Relaxed structures from a DFT study of these cases:
- an inhibitor layer of aniline (bound by aniline → C6H6N* + H*, opening a bond of the surface) on amorphous Si3N4 with 4.3 F and 4.3 NH per nm²
- a full inhibitor layer of aniline (bound by aniline → C6H6N* + H*, opening a bond of the surface) on amorphous Si3N4 with 4.3 F and 4.3 NH per nm²

They can include metastable forms and reference structures, such as a clean host or a free molecule. Learned potentials proposed many of the starting structures, and made any amorphous part.

A slab (F5H18N41Si31), relaxed in r2SCAN+rVV10 with the first 39 atoms held:
95
Lattice="10.7284 0 0 0.5929 10.8538 0 0 0 27.5" pbc="T T F"
H 2.188 4.547 6
H 5.754 2.33 6.18
H 10.494 4.261 6.169
H 3.997 7.335 6.398
H 6.981 8.052 6.417
H 3.483 2.948 6.589
H 6.258 10.457 6.727
H 5.228 4.859 6.786
Si 1.007 4.577 6.898
H 1.956 8.568 7.009
H 10.335 1.802 7.178
N 3.734 6.919 7.282
Si 5.192 1.868 7.478
N 3.711 2.662 7.536
N 8.811 6.255 7.483
H 2.967 10.382 7.474
N 5.474 0.144 7.553
H 8.732 0.884 7.605
H 11.187 8.916 7.608
N 0.959 6.191 7.706
Si 7.428 7.49 7.714
N 8.138 0.096 7.828
Si 4.791 5.75 7.882
Si 2.231 7.385 7.867
N 10.335 8.554 8.019
N 1.193 3.546 8.275
Si 10.277 6.88 8.401
N 3.258 10.443 8.433
Si 10.619 2.415 8.501
N 6.178 6.616 8.522
Si 6.697 0.455 8.707
N 6.376 2.136 8.839
Si 2.889 3.427 8.774
Si 9.291 9.658 8.783
Si 8.696 4.95 8.914
N 7.897 8.588 8.904
N 9.094 3.269 8.985
N 3.942 4.813 9.137
N 2.371 7.853 9.543
Si 2.267 0.8 9.617
N 0.543 1.138 9.56
Si 3.482 9.263 9.637
Si 7.495 3.033 9.816
N 9.793 5.96 9.792
N 7.268 4.739 9.882
N 3.086 2.27 10.003
N 4.98 8.641 10.03
Si 6.639 8.917 10.038
Si 6.419 6.199 10.211
N 7.105 10.532 10.348
N 9.645 10.51 10.314
Si 3.923 5.096 10.827
N 3.424 10.566 10.809
Si 10.526 0.255 10.893
Si 1.955 7.072 11.111
N 7.057 7.579 11.07
N 5.007 6.293 11.238
N 2.296 5.34 11.282
N 7.785 2.451 11.419
Si 10.016 5.752 11.46
Si 8.428 10.324 11.517
Si 3.656 2.457 11.633
N 4.644 3.804 11.643
Si 4.687 7.944 11.637
N 0.96 9.678 11.621
N 11.095 7.055 11.744
N 10.495 4.109 11.83
N 3.026 7.998 12.147
N 4.747 1.269 12.219
Si 9.422 2.743 12.232
N 10.479 1.358 12.254
Si 1.427 4.244 12.346
Si 4.372 10.709 12.266
Si 10.636 8.567 12.441
N 8.954 8.857 12.377
Si 6.464 1.748 12.485
N 8.705 6.021 12.535
Si 7.919 7.51 12.507
N 2.207 2.709 12.568
H 4.986 4.093 12.553
N 5.269 9.274 12.617
N 7.373 0.379 12.886
Si 2.127 9.363 12.863
Si 1.27 1.399 13.211
H 8.635 5.406 13.335
N 2.927 10.844 13.314
H 5.531 9.129 13.584
F 6.311 2.77 13.694
F 8.976 3.041 13.731
F 1.399 4.936 13.783
F 7.032 7.563 13.836
H 8.03 10.788 13.788
N 0.857 8.787 13.88
H 0.959 8.103 14.615
F 0.795 1.78 14.669

A slab (C18F5H39N44Si31), relaxed in r2SCAN+rVV10 with the first 39 atoms held:
137
Lattice="10.7284 0 0 0.5929 10.8538 0 0 0 27.5" pbc="T T F"
H 2.188 4.547 6
H 5.754 2.33 6.18
H 10.494 4.261 6.169
H 3.997 7.335 6.398
H 6.981 8.052 6.417
H 3.483 2.948 6.589
H 6.258 10.457 6.727
H 5.228 4.859 6.786
Si 1.007 4.577 6.898
H 1.956 8.568 7.009
H 10.335 1.802 7.178
N 3.734 6.919 7.282
Si 5.192 1.868 7.478
N 3.711 2.662 7.536
N 8.811 6.255 7.483
H 2.967 10.382 7.474
N 5.474 0.144 7.553
H 8.732 0.884 7.605
H 11.187 8.916 7.608
N 0.959 6.191 7.706
Si 7.428 7.49 7.714
N 8.138 0.096 7.828
Si 4.791 5.75 7.882
Si 2.231 7.385 7.867
N 10.335 8.554 8.019
N 1.193 3.546 8.275
Si 10.277 6.88 8.401
N 3.258 10.443 8.433
Si 10.619 2.415 8.501
N 6.178 6.616 8.522
Si 6.697 0.455 8.707
N 6.376 2.136 8.839
Si 2.889 3.427 8.774
Si 9.291 9.658 8.783
Si 8.696 4.95 8.914
N 7.897 8.588 8.904
N 9.094 3.269 8.985
N 3.942 4.813 9.137
N 2.371 7.853 9.543
Si 2.217 0.773 9.63
N 0.509 1.169 9.577
Si 3.439 9.256 9.657
Si 7.516 3.037 9.777
N 7.264 4.742 9.847
N 9.784 5.983 9.808
N 3.107 2.199 9.973
N 4.936 8.623 10.016
Si 6.586 8.946 9.99
Si 6.421 6.181 10.208
N 7.01 10.551 10.327
N 9.534 10.658 10.292
Si 3.959 4.981 10.835
Si 10.421 0.346 10.887
N 3.24 10.51 10.876
Si 1.968 6.982 11.045
N 2.299 5.249 11.176
N 5.061 6.159 11.249
N 6.884 7.669 11.151
N 8 2.581 11.353
Si 10.032 5.807 11.483
N 0.836 9.709 11.47
Si 8.321 10.417 11.49
Si 3.602 2.301 11.645
N 4.619 3.631 11.624
Si 4.808 7.85 11.618
H 1.816 9.617 11.664
N 0.427 7.061 11.785
N 10.527 4.191 11.891
H 7.243 2.623 12.027
N 3.091 7.795 12.02
Si 9.453 2.862 12.245
N 10.372 1.406 12.289
Si 1.474 4.22 12.29
N 8.987 8.911 12.25
Si 10.695 8.615 12.414
N 4.342 1.017 12.51
N 2.12 2.642 12.454
H 5.103 3.883 12.475
N 8.679 6.09 12.501
Si 7.938 7.603 12.493
Si 3.902 10.478 12.485
N 4.953 9.138 12.811
N 7.146 0.309 12.921
H 2.944 7.733 13.02
Si 1.104 1.507 13.243
H 8.634 5.525 13.341
H 5.81 9.348 13.303
Si 5.726 1.095 13.494
N 1.932 0.016 13.565
H 7.742 0.069 13.712
F 6.104 2.652 13.667
F 8.886 3.164 13.711
F 1.681 4.878 13.73
F 7.054 7.7 13.817
N 0.578 8.698 14.039
F 0.707 2.304 14.569
Si 1.676 9.855 14.714
C 10.644 7.873 15.02
N 5.423 0.501 15.07
H 1.496 6.436 15.116
H 8.9 9.123 15.173
H 5.181 10.817 15.266
H 7.509 2.161 15.429
C 0.524 6.711 15.493
H 2.876 7.961 15.498
C 9.38 8.21 15.506
N 2.858 8.963 15.623
N 0.689 10.842 15.67
C 6.377 0.444 16.1
H 10.603 10.432 16.102
H 0.389 0.81 16.167
C 7.421 1.375 16.167
C 10.598 5.875 16.385
C 8.723 7.371 16.399
H 2.654 0.616 16.487
H 0.355 4.962 16.711
H 7.733 7.641 16.744
C 9.323 6.198 16.835
C 3.363 9.346 16.863
H 6.081 9.585 17.046
C 6.883 10.313 17.089
C 8.341 1.319 17.206
H 9.135 2.056 17.237
C 3.495 10.699 17.209
H 8.801 5.541 17.522
H 3.659 7.329 17.548
C 3.755 8.38 17.8
C 7.804 10.272 18.124
C 8.247 0.345 18.193
C 3.381 0.21 18.459
H 3.486 1.262 18.697
H 7.712 9.502 18.881
H 8.966 0.308 19.002
C 4.237 8.757 19.045
C 4.342 10.1 19.39
H 4.527 7.99 19.754
H 4.723 10.392 20.36
